Relaxed structures from a DFT study of a Si vacancy near the interface of SiO2 on Si(001) (model 3)

They can include metastable forms and reference structures, such as a clean host or a free molecule. Learned potentials proposed many of the starting structures, and made any amorphous part.

A periodic cell (H6O69Si132, charge -1, net moment 1 μB), relaxed in r2SCAN:
207
Lattice="10.8886 0 0 0 10.8886 0 0.5359 0.1607 30.0152" pbc="T T T"
O 2.888 8.132 0.138
O 8.346 2.693 0.247
H 3.34 1.081 0.52
Si 1.627 7.192 0.648
Si 9.035 9.091 0.645
Si 4.087 9.171 0.619
Si 4.25 4.176 0.668
Si 7.472 7.271 0.735
Si 7.222 1.594 0.771
Si 9.578 3.624 0.834
Si 0.869 0.076 1.462
Si 3.183 0.164 1.684
Si 2.73 5.463 1.938
Si 0.099 8.584 1.855
Si 5.65 2.843 2.025
Si 8.527 5.507 1.962
Si 5.626 8.058 1.994
Si 8.232 10.832 2.089
Si 0.096 2.314 2.179
Si 1.448 3.975 3.298
Si 4.143 6.794 3.349
Si 9.838 6.982 3.332
Si 4.29 1.401 3.354
Si 7.029 4.221 3.352
Si 6.825 9.522 3.417
Si 9.577 1.192 3.597
Si 2.727 8.311 4.571
Si 2.86 2.713 4.703
Si 0.184 5.463 4.677
Si 5.566 5.479 4.719
Si 8.31 8.189 4.704
Si 0.249 10.736 4.721
Si 8.256 2.746 4.765
Si 5.539 10.906 4.785
Si 1.569 6.836 6.018
Si 4.138 9.502 6.049
Si 1.475 1.336 6.057
Si 6.916 1.382 6.124
Si 4.229 4.081 6.067
Si 9.679 4.112 6.055
Si 6.943 6.834 6.075
Si 9.69 9.519 6.095
Si 0.151 2.737 7.42
Si 8.304 5.448 7.423
Si 2.881 5.466 7.424
Si 0.145 8.121 7.416
Si 5.565 8.204 7.421
Si 2.837 10.891 7.433
Si 8.319 10.9 7.443
Si 5.561 2.735 7.465
Si 4.19 1.371 8.788
Si 9.671 1.382 8.808
Si 1.516 4.09 8.783
Si 6.951 4.094 8.803
Si 4.236 6.825 8.807
Si 9.677 6.787 8.789
Si 1.478 9.515 8.784
Si 6.925 9.558 8.796
Si 11.038 5.427 10.146
Si 8.297 8.159 10.111
Si 5.553 10.934 10.148
Si 2.869 2.737 10.164
Si 8.303 2.737 10.183
Si 5.605 5.461 10.166
Si 2.852 8.188 10.163
Si 11.028 10.883 10.159
Si 1.523 1.357 11.512
Si 6.885 1.403 11.536
Si 4.25 4.096 11.53
Si 9.689 4.093 11.54
Si 1.511 6.777 11.509
Si 6.972 6.821 11.526
Si 9.632 9.505 11.482
Si 4.2 9.589 11.518
Si 10.971 8.097 12.822
Si 5.589 8.226 12.814
Si 8.222 10.848 12.803
Si 11.067 2.712 12.86
Si 2.917 5.459 12.889
Si 8.334 5.461 12.915
Si 2.861 10.93 12.944
Si 5.573 2.782 12.979
Si 9.604 1.318 14.065
Si 1.441 9.44 14.125
Si 1.574 4.062 14.227
Si 4.29 6.898 14.207
Si 6.979 4.169 14.341
Si 9.675 6.801 14.326
Si 6.896 9.531 14.254
Si 4.213 1.418 14.379
Si 10.894 10.758 15.379
Si 8.388 2.684 15.53
Si 2.825 8.184 15.525
Si 11.114 5.4 15.591
Si 8.275 8.204 15.642
Si 5.776 5.768 15.658
Si 5.593 10.912 15.679
Si 3.061 2.984 15.759
O 1.079 0.894 16.086
Si 10.121 3.654 16.783
Si 7.278 1.162 16.927
Si 4.23 4.639 16.874
Si 1.802 6.571 16.895
Si 4.014 9.641 16.897
Si 9.416 9.77 16.904
Si 0.834 2.014 17.23
O 2.349 2.611 17.253
Si 6.925 7.146 17.261
O 3.025 5.617 17.438
O 8.36 10.919 17.444
H 3.106 10.572 17.625
O 6.766 2.009 18.231
O 5.021 4.018 18.159
H 9.721 4.026 18.154
O 1.084 7.217 18.21
O 10.001 9.007 18.239
Si 5.396 8.553 18.392
O 11.209 1.204 18.538
Si 6.323 3.417 18.892
O 7.564 4.471 18.922
O 9.568 6.447 18.959
Si 10.625 7.686 18.954
Si 7.99 6.038 19.144
O 6.009 9.834 19.252
O 4.8 7.529 19.545
Si 10.931 1.235 20.124
O 5.867 3.128 20.401
O 9.342 1.183 20.489
O 11.043 8.129 20.454
O 0.685 2.605 20.657
O 7.735 6.333 20.741
Si 5.673 10.414 20.733
O 0.709 10.775 20.748
O 4.679 0.797 20.771
O 3.274 2.964 21.001
Si 4.588 7.678 21.15
Si 4.734 2.348 21.24
O 1.613 4.969 21.37
Si 10.938 9.439 21.396
O 7.053 10.917 21.384
Si 1.799 3.351 21.549
O 3.06 7.274 21.487
Si 8.614 0.274 21.63
O 4.945 9.213 21.554
O 9.36 9.725 21.653
O 5.539 6.697 22.004
Si 7.033 6.117 22.195
Si 2.345 6.072 22.302
O 6.998 4.554 22.641
O 5.213 2.533 22.779
O 0.79 9.163 22.794
O 8.789 1.01 23.051
O 1.533 2.835 23.053
O 3.485 5.24 23.097
O 1.334 6.678 23.398
O 7.738 6.948 23.396
Si 6.212 3.507 23.611
H 1.979 3.244 23.802
Si 0.678 8.045 23.954
O 10.038 7.734 24.288
Si 8.101 1.208 24.497
O 7.217 2.566 24.454
Si 3.925 5.13 24.642
O 5.352 4.381 24.67
Si 8.596 7.223 24.747
O 7.183 10.783 24.816
O 2.759 4.213 25.299
O 4.036 6.6 25.288
O 1.411 8.579 25.266
O 9.292 1.404 25.571
O 8.733 5.84 25.592
O 7.966 8.398 25.679
O 5.45 8.825 25.738
Si 6.882 9.591 25.891
H 2.831 10.589 25.853
O 0.695 2.776 26.071
Si 4.542 7.652 26.419
Si 2.152 9.423 26.43
Si 1.974 3.619 26.585
Si 10.152 2.246 26.652
O 9.32 3.594 27.012
Si 8.926 5.169 27.061
O 3.256 8.397 27.064
O 6.93 10.346 27.323
O 2.975 2.618 27.353
O 5.207 4.07 27.471
O 1.579 4.882 27.505
O 5.366 6.772 27.503
O 1.061 9.924 27.508
O 7.522 5.283 27.836
O 10.099 5.995 27.843
O 10.469 1.241 27.884
O 5.159 1.402 27.96
Si 4.383 2.813 28.119
Si 5.943 5.381 28.114
Si 6.134 0.219 28.516
Si 0.57 5.512 28.606
Si 11.075 10.778 28.574
O 9.861 9.848 29.126
H 7.614 7.194 29.344
O 5.298 9.942 29.26
O 1.342 6.715 29.363
O 7.2 0.965 29.464
O 4.061 3.276 29.639
O 11.035 4.319 29.604
O 5.673 5.346 29.713
O 1.139 0.279 29.821

A periodic cell (H6O69Si132, charge -2), relaxed in r2SCAN:
207
Lattice="10.8886 0 0 0 10.8886 0 0.5359 0.1607 30.0152" pbc="T T T"
O 2.845 8.04 0.144
O 8.348 2.642 0.274
Si 4.238 4.017 0.709
Si 1.612 7.042 0.669
Si 7.455 7.296 0.654
Si 9.173 8.949 0.651
Si 3.972 9.139 0.673
Si 7.278 1.506 0.827
Si 9.396 3.683 1.028
H 1.585 1.971 1.104
Si 1.206 0.53 1.244
Si 8.305 5.543 1.942
Si 5.634 8.086 1.918
Si 2.707 5.361 1.955
Si 0.152 8.316 1.984
Si 8.366 10.688 2.028
Si 5.648 2.73 2.057
Si 2.959 10.381 2.369
Si 10.461 0.435 2.852
Si 10.246 2.744 3.005
Si 4.22 1.314 3.304
Si 6.859 4.309 3.341
Si 4.041 6.918 3.292
Si 9.75 6.853 3.308
Si 6.86 9.529 3.389
Si 1.336 4.069 3.462
Si 2.594 8.799 4.327
Si 8.438 3.088 4.593
Si 5.636 0.119 4.742
Si 2.838 2.704 4.671
Si 5.439 5.601 4.689
Si 8.314 8.178 4.674
Si 0.211 5.632 4.803
Si 0.589 10.417 4.765
Si 7.123 1.519 5.92
Si 1.466 1.344 6.035
Si 4.192 4.13 6.016
Si 6.907 6.878 6.047
Si 1.621 7.096 5.954
Si 9.699 9.545 6.04
Si 4.157 9.647 5.974
Si 9.7 4.291 6.133
Si 8.363 0.1 7.347
Si 5.665 2.813 7.318
Si 2.858 5.573 7.334
Si 5.526 8.272 7.349
Si 2.877 0.097 7.428
Si 0.137 2.786 7.381
Si 0.16 8.219 7.423
Si 8.282 5.566 7.46
Si 4.279 1.47 8.711
Si 1.523 4.167 8.712
Si 6.931 9.642 8.695
Si 9.683 1.434 8.782
Si 6.955 4.153 8.778
Si 4.229 6.881 8.758
Si 9.692 6.884 8.79
Si 1.504 9.604 8.772
Si 5.581 0.111 10.095
Si 11.047 0.067 10.144
Si 2.915 2.822 10.083
Si 5.601 5.522 10.128
Si 11.044 5.478 10.111
Si 2.858 8.241 10.133
Si 8.297 8.26 10.068
Si 8.306 2.786 10.153
Si 1.564 1.435 11.456
Si 6.898 1.45 11.515
Si 9.698 4.143 11.505
Si 4.257 4.16 11.502
Si 1.517 6.826 11.48
Si 6.982 6.888 11.475
Si 4.22 9.649 11.468
Si 9.641 9.576 11.459
Si 11.091 2.765 12.818
Si 10.972 8.147 12.792
Si 5.597 8.279 12.777
Si 8.234 10.903 12.794
Si 2.876 0.097 12.899
Si 2.922 5.51 12.869
Si 8.337 5.515 12.871
Si 5.572 2.827 12.951
Si 9.632 1.369 14.041
Si 1.454 9.493 14.089
Si 1.584 4.103 14.204
Si 4.302 6.95 14.181
Si 6.902 9.569 14.234
Si 6.988 4.213 14.301
Si 9.677 6.842 14.297
Si 4.216 1.456 14.361
Si 10.899 10.79 15.359
Si 8.394 2.726 15.499
Si 2.829 8.229 15.499
Si 11.114 5.433 15.56
Si 5.779 5.795 15.63
Si 8.266 8.223 15.63
Si 3.051 3.011 15.75
Si 5.593 10.939 15.664
O 1.073 0.902 16.116
Si 10.119 3.692 16.762
Si 4.231 4.668 16.848
Si 7.284 1.194 16.895
Si 1.804 6.603 16.855
Si 4.027 9.654 16.9
Si 9.412 9.791 16.876
Si 0.819 2.043 17.235
O 2.334 2.646 17.248
Si 6.931 7.146 17.261
O 3.031 5.658 17.409
O 8.368 10.954 17.419
H 3.128 10.583 17.644
O 5.025 4.056 18.142
H 9.717 4.074 18.129
O 6.765 2.034 18.204
O 1.074 7.233 18.174
O 9.995 9.027 18.218
Si 5.401 8.534 18.394
O 11.177 1.25 18.552
Si 6.314 3.432 18.878
O 7.562 4.477 18.942
Si 10.622 7.704 18.926
O 9.561 6.467 18.968
Si 7.989 6.043 19.172
O 6.028 9.808 19.257
O 4.827 7.509 19.567
Si 10.909 1.248 20.14
O 5.84 3.123 20.379
O 11.065 8.136 20.422
O 9.326 1.2 20.543
O 4.668 0.774 20.729
O 0.671 2.608 20.683
Si 5.67 10.399 20.726
O 0.685 10.779 20.748
O 7.762 6.295 20.788
O 3.263 2.926 21.02
Si 4.73 2.318 21.223
Si 4.619 7.658 21.174
O 1.64 4.954 21.374
Si 10.919 9.43 21.375
O 7.034 10.926 21.39
O 3.098 7.239 21.523
Si 8.597 0.246 21.648
Si 1.797 3.337 21.57
O 4.951 9.203 21.561
O 9.33 9.692 21.594
O 5.579 6.7 22.048
Si 7.059 6.08 22.247
Si 2.358 6.046 22.327
O 6.974 4.513 22.681
O 5.229 2.465 22.758
O 0.736 9.147 22.787
O 8.769 0.887 23.112
O 1.517 2.828 23.072
O 3.461 5.2 23.158
O 1.305 6.66 23.373
O 7.79 6.864 23.468
Si 6.199 3.436 23.628
H 1.924 3.243 23.84
Si 0.681 8.031 23.955
O 10.063 7.716 24.378
O 7.212 2.494 24.459
Si 8.075 1.123 24.553
O 5.303 4.258 24.695
Si 3.894 5.043 24.706
Si 8.629 7.167 24.834
O 7.143 10.727 24.931
O 1.511 8.569 25.2
O 2.7 4.166 25.369
O 4.048 6.502 25.356
O 9.269 1.303 25.619
O 8.793 5.804 25.703
O 7.974 8.341 25.745
O 5.454 8.727 25.747
H 2.977 10.525 25.826
Si 6.865 9.506 25.982
O 0.694 2.62 26.055
Si 2.231 9.396 26.393
Si 4.55 7.575 26.467
Si 1.946 3.467 26.632
Si 10.152 2.142 26.684
O 9.327 3.495 27.026
O 3.266 8.338 27.082
Si 8.916 5.06 27.154
O 2.994 2.471 27.341
O 1.106 9.94 27.399
O 5.096 4.066 27.476
O 6.863 10.173 27.456
O 1.468 4.611 27.645
O 5.387 6.733 27.564
O 10.475 1.17 27.933
O 5.284 1.403 27.862
O 7.472 5.136 27.854
O 10.055 5.807 28.04
Si 4.395 2.729 28.111
Si 5.902 5.311 28.165
Si 6.095 0.185 28.583
Si 11.192 10.727 28.567
Si 0.55 5.331 28.775
O 10.062 9.734 29.153
O 1.402 6.577 29.326
H 7.582 7.165 29.275
O 5.046 10.127 29.358
O 7.191 0.875 29.538
O 1.365 0.25 29.703
O 4.121 3.063 29.667
O 5.613 5.239 29.75
O 11.077 4.245 29.921

A periodic cell (H6O69Si132, charge +1, net moment 1 μB), relaxed in r2SCAN:
207
Lattice="10.8886 0 0 0 10.8886 0 0.5359 0.1607 30.0152" pbc="T T T"
O 2.782 8.1 0.088
O 8.216 2.658 0.271
Si 3.99 9.161 0.425
Si 4.187 4.028 0.648
Si 1.547 7.129 0.586
Si 8.953 9.068 0.596
Si 7.356 7.273 0.663
Si 7.12 1.525 0.772
Si 9.467 3.604 0.787
H 3.391 10.386 1.011
Si 0.743 10.859 1.532
Si 10.847 8.447 1.825
Si 2.691 5.421 1.883
Si 8.361 5.467 1.916
Si 5.54 8.142 1.916
Si 0.07 2.335 2.11
Si 5.471 2.661 2.074
Si 8.198 10.807 2.083
Si 4.15 6.777 3.242
Si 1.421 3.982 3.286
Si 6.89 4.143 3.324
Si 9.701 6.914 3.298
Si 2.22 10.454 3.307
Si 6.761 9.546 3.404
Si 4.063 1.279 3.518
Si 9.529 1.257 3.536
Si 2.888 8.37 4.505
Si 0.141 5.488 4.644
Si 0.26 0.062 4.75
Si 5.539 5.515 4.695
Si 8.271 8.217 4.684
Si 5.557 0.065 4.842
Si 2.836 2.815 4.79
Si 8.233 2.793 4.75
Si 1.523 6.938 5.927
Si 9.713 9.556 6.026
Si 6.93 1.441 6.137
Si 4.217 4.18 6.095
Si 9.655 4.155 6.052
Si 6.921 6.865 6.062
Si 4.187 9.558 6.104
Si 1.465 1.478 6.159
Si 8.354 0.063 7.423
Si 8.283 5.491 7.423
Si 2.859 5.59 7.398
Si 0.142 8.185 7.401
Si 2.825 0.053 7.458
Si 5.552 2.797 7.472
Si 10.99 2.827 7.49
Si 5.57 8.219 7.457
Si 4.194 1.424 8.793
Si 9.658 1.423 8.839
Si 6.944 4.138 8.814
Si 1.513 4.189 8.775
Si 9.674 6.834 8.767
Si 4.221 6.876 8.832
Si 1.471 9.56 8.793
Si 6.95 9.604 8.777
Si 5.567 0.089 10.146
Si 8.303 8.203 10.114
Si 2.865 2.803 10.159
Si 8.286 2.779 10.21
Si 5.593 5.498 10.184
Si 11.031 5.492 10.161
Si 2.843 8.239 10.19
Si 11.024 10.925 10.182
Si 1.527 1.408 11.508
Si 4.249 4.131 11.545
Si 9.689 4.135 11.543
Si 1.509 6.821 11.528
Si 6.974 6.86 11.525
Si 9.634 9.54 11.496
Si 4.21 9.634 11.519
Si 6.879 1.44 11.554
Si 10.969 8.133 12.847
Si 5.591 8.26 12.824
Si 8.219 10.881 12.82
Si 2.868 0.089 12.947
Si 11.067 2.749 12.872
Si 2.913 5.492 12.909
Si 8.333 5.498 12.926
Si 5.567 2.813 13.002
Si 9.607 1.348 14.073
Si 1.454 9.479 14.129
Si 1.576 4.086 14.242
Si 4.295 6.927 14.216
Si 9.678 6.826 14.344
Si 6.901 9.555 14.267
Si 4.214 1.445 14.397
Si 6.985 4.197 14.35
Si 10.9 10.784 15.393
Si 8.395 2.71 15.547
Si 2.834 8.217 15.535
Si 11.113 5.415 15.61
Si 5.779 5.79 15.667
Si 8.277 8.225 15.66
Si 5.593 10.931 15.69
Si 3.059 3.004 15.785
O 1.081 0.933 16.08
Si 10.127 3.668 16.811
Si 7.279 1.18 16.935
Si 4.234 4.66 16.892
Si 1.805 6.598 16.898
Si 4.024 9.662 16.919
Si 9.424 9.789 16.925
Si 0.838 2.018 17.262
O 2.349 2.629 17.271
Si 6.933 7.153 17.272
O 3.029 5.647 17.433
O 8.366 10.942 17.441
H 3.109 10.596 17.632
O 6.749 2.018 18.227
O 5.023 4.04 18.171
H 9.722 4.046 18.176
O 1.087 7.247 18.202
O 10.002 9.022 18.253
Si 5.407 8.557 18.41
O 11.218 1.174 18.545
Si 6.32 3.424 18.904
O 7.569 4.468 18.902
O 9.574 6.452 18.937
Si 10.628 7.694 18.962
Si 8.005 6.028 19.147
O 6.041 9.822 19.266
O 4.801 7.523 19.539
Si 10.949 1.205 20.142
O 5.874 3.126 20.41
O 9.36 1.157 20.505
O 11.051 8.109 20.463
O 0.709 2.581 20.647
O 7.76 6.299 20.742
O 4.704 0.776 20.77
Si 5.699 10.396 20.754
O 0.723 10.746 20.772
O 3.294 2.934 21.019
Si 4.603 7.654 21.152
Si 4.755 2.323 21.253
O 1.637 4.939 21.383
Si 10.947 9.41 21.42
O 7.072 10.906 21.411
O 3.081 7.241 21.496
Si 1.815 3.32 21.555
O 4.973 9.184 21.562
Si 8.636 0.249 21.651
O 9.368 9.694 21.664
O 5.554 6.652 21.98
Si 7.045 6.076 22.19
Si 2.384 6.031 22.314
O 7.019 4.519 22.658
O 5.251 2.488 22.788
O 0.779 9.108 22.822
O 8.835 0.972 23.078
O 1.533 2.794 23.053
O 3.524 5.189 23.103
O 1.4 6.636 23.434
O 7.74 6.927 23.382
Si 6.247 3.459 23.625
H 1.994 3.187 23.8
Si 0.691 7.979 23.972
O 10.069 7.591 24.308
Si 8.121 1.149 24.51
O 7.253 2.518 24.473
Si 3.954 5.069 24.647
O 5.378 4.316 24.695
Si 8.599 7.147 24.734
O 7.191 10.719 24.789
O 2.781 4.157 25.311
O 4.073 6.533 25.307
O 1.387 8.538 25.3
O 9.283 1.298 25.637
O 8.646 5.747 25.572
O 8.011 8.34 25.672
O 5.492 8.754 25.781
H 2.867 10.526 25.84
Si 6.925 9.527 25.867
O 0.679 2.721 26.029
Si 4.565 7.584 26.438
Si 2.184 9.368 26.425
Si 1.956 3.554 26.559
Si 10.166 2.18 26.662
O 9.319 3.521 27.027
Si 8.875 5.084 27.031
O 3.274 8.334 27.067
O 7.013 10.309 27.293
O 2.918 2.534 27.36
O 5.133 3.997 27.489
O 1.535 4.801 27.498
O 1.135 9.89 27.548
O 5.347 6.696 27.558
O 10.042 5.954 27.785
O 10.569 1.232 27.937
O 5.15 1.323 27.872
O 7.488 5.166 27.852
Si 4.34 2.705 28.094
Si 5.91 5.283 28.123
Si 6.126 11.037 28.425
Si 11.387 5.455 28.546
Si 11.154 10.747 28.594
O 5.252 9.838 29.081
O 9.9 9.857 29.136
O 1.267 6.654 29.321
H 7.489 7.179 29.278
O 7.105 0.868 29.49
O 10.92 4.293 29.569
O 4.054 3.056 29.663
O 5.643 5.194 29.733
O 1.243 11.035 29.893

A periodic cell (H6O69Si132, charge -1, net moment 1 μB), relaxed in r2SCAN:
207
Lattice="10.8886 0 0 0 10.8886 0 0.5359 0.1607 30.0152" pbc="T T T"
O 2.817 8.028 0.069
O 8.322 2.623 0.271
Si 3.984 9.119 0.457
Si 1.619 7.028 0.619
Si 4.284 4.034 0.669
Si 7.519 7.351 0.725
Si 7.2 1.522 0.797
Si 9.523 3.618 0.818
Si 9.2 9.128 0.778
H 3.272 10.282 1.075
Si 1.643 0.665 1.438
Si 2.761 5.379 1.897
Si 8.369 5.442 1.923
Si 5.599 8.154 1.904
Si 0.08 8.184 2.001
Si 5.571 2.699 2.063
Si 8.27 10.833 2.128
Si 0.175 2.474 2.18
Si 3.949 1.309 3.143
Si 4.161 6.805 3.239
Si 1.345 9.781 3.171
Si 6.897 4.176 3.322
Si 1.423 4.08 3.368
Si 9.654 6.785 3.367
Si 6.757 9.586 3.399
Si 9.567 1.325 3.528
Si 2.788 8.325 4.495
Si 5.39 0.128 4.654
Si 2.844 2.735 4.667
Si 8.203 2.795 4.73
Si 0.106 5.464 4.741
Si 5.499 5.498 4.686
Si 8.212 8.186 4.669
Si 10.951 10.874 4.806
Si 6.829 1.406 6.044
Si 4.158 4.12 6.048
Si 1.488 6.915 5.974
Si 4.13 9.574 6.009
Si 1.454 1.401 6.062
Si 9.618 4.102 6.085
Si 6.875 6.837 6.059
Si 9.565 9.516 6.095
Si 8.219 0.049 7.41
Si 10.98 2.739 7.439
Si 5.517 2.774 7.423
Si 2.819 5.53 7.382
Si 8.247 5.469 7.417
Si 5.502 8.222 7.392
Si 10.979 8.178 7.404
Si 2.791 10.914 7.413
Si 4.153 1.405 8.758
Si 9.601 1.384 8.801
Si 1.463 4.135 8.754
Si 6.896 4.114 8.793
Si 9.629 6.816 8.768
Si 4.173 6.858 8.792
Si 1.429 9.555 8.778
Si 6.858 9.584 8.774
Si 5.5 0.074 10.134
Si 2.827 2.774 10.132
Si 5.55 5.487 10.148
Si 10.987 5.455 10.133
Si 8.246 8.19 10.088
Si 8.249 2.757 10.173
Si 2.799 8.217 10.155
Si 10.973 10.907 10.156
Si 1.479 1.39 11.489
Si 6.84 1.421 11.53
Si 4.206 4.117 11.518
Si 9.642 4.113 11.526
Si 1.466 6.799 11.499
Si 6.927 6.843 11.505
Si 9.587 9.521 11.476
Si 4.152 9.616 11.508
Si 11.028 2.736 12.848
Si 10.93 8.114 12.819
Si 5.549 8.249 12.799
Si 8.183 10.87 12.798
Si 2.816 0.072 12.928
Si 2.875 5.48 12.88
Si 8.29 5.483 12.9
Si 5.529 2.801 12.971
Si 9.574 1.335 14.061
Si 1.407 9.462 14.117
Si 1.537 4.078 14.221
Si 4.258 6.916 14.196
Si 6.86 9.546 14.247
Si 6.944 4.185 14.331
Si 9.638 6.811 14.321
Si 4.173 1.434 14.373
Si 10.86 10.772 15.382
Si 8.357 2.701 15.525
Si 2.801 8.207 15.517
Si 11.078 5.408 15.591
Si 5.743 5.782 15.65
Si 8.242 8.217 15.636
Si 5.557 10.925 15.672
Si 3.025 2.998 15.754
O 1.045 0.893 16.109
Si 10.093 3.656 16.788
Si 7.245 1.174 16.917
Si 4.199 4.651 16.868
Si 1.775 6.588 16.878
Si 3.995 9.65 16.908
Si 9.382 9.779 16.905
Si 0.809 2.016 17.252
O 2.319 2.626 17.25
Si 6.901 7.153 17.255
O 2.994 5.634 17.427
O 8.328 10.934 17.437
H 3.085 10.58 17.636
O 6.726 2.016 18.221
O 4.987 4.031 18.157
H 9.693 4.032 18.157
O 1.064 7.245 18.191
O 9.97 9.022 18.244
Si 5.389 8.562 18.402
O 11.215 1.216 18.578
Si 6.292 3.426 18.883
O 7.539 4.474 18.893
O 9.556 6.454 18.934
Si 10.607 7.699 18.946
Si 7.98 6.036 19.127
O 6.024 9.826 19.271
O 4.797 7.531 19.552
Si 10.95 1.22 20.168
O 5.856 3.142 20.398
O 11.042 8.117 20.449
O 9.362 1.166 20.539
O 0.709 2.585 20.713
O 7.752 6.304 20.731
O 4.707 0.787 20.786
Si 5.698 10.402 20.758
O 0.721 10.75 20.784
O 3.294 2.947 21.069
Si 4.61 7.661 21.161
Si 4.763 2.336 21.266
Si 10.949 9.406 21.422
O 7.076 10.903 21.421
O 1.622 4.95 21.468
O 3.089 7.24 21.515
Si 1.817 3.327 21.617
O 4.97 9.194 21.573
Si 8.64 0.245 21.674
O 9.371 9.69 21.676
O 5.568 6.67 21.995
Si 7.06 6.088 22.189
Si 2.405 6.048 22.369
O 7.041 4.528 22.654
O 5.293 2.488 22.791
O 0.792 9.105 22.821
O 8.852 0.952 23.107
O 1.552 2.789 23.111
O 3.56 5.192 23.117
O 7.768 6.932 23.377
O 1.478 6.687 23.52
Si 6.285 3.464 23.631
H 1.999 3.196 23.861
Si 0.715 8.022 24.02
O 10.093 7.591 24.304
O 7.302 2.534 24.476
Si 8.163 1.159 24.552
O 5.413 4.315 24.697
Si 3.99 5.069 24.664
Si 8.622 7.151 24.739
O 7.22 10.746 24.847
O 2.811 4.161 25.314
O 4.112 6.537 25.308
O 1.341 8.648 25.353
O 8.669 5.75 25.568
O 9.334 1.311 25.665
O 8.036 8.35 25.668
O 5.516 8.768 25.756
H 2.947 10.537 25.813
Si 6.948 9.532 25.903
O 0.729 2.722 26.054
Si 4.599 7.601 26.433
Si 2.231 9.434 26.463
Si 2.01 3.551 26.583
Si 10.217 2.188 26.708
O 9.351 3.532 27.019
Si 8.921 5.099 27.038
O 3.3 8.341 27.042
O 3.006 2.54 27.347
O 7.019 10.261 27.348
O 5.198 4.04 27.471
O 1.596 4.796 27.515
O 5.409 6.734 27.54
O 1.299 10.025 27.638
O 10.114 5.962 27.744
O 5.25 1.364 27.848
O 7.543 5.208 27.865
O 10.628 1.268 27.985
Si 4.427 2.736 28.09
Si 5.961 5.324 28.135
Si 6.154 0.16 28.473
Si 0.542 5.452 28.556
Si 11.347 10.878 28.738
O 5.198 9.918 29.125
O 1.302 6.646 29.325
H 7.71 7.3 29.311
O 10.172 9.913 29.316
O 7.163 0.862 29.51
O 4.138 3.091 29.643
O 10.934 4.291 29.55
O 5.672 5.257 29.727
O 1.436 0.424 29.96
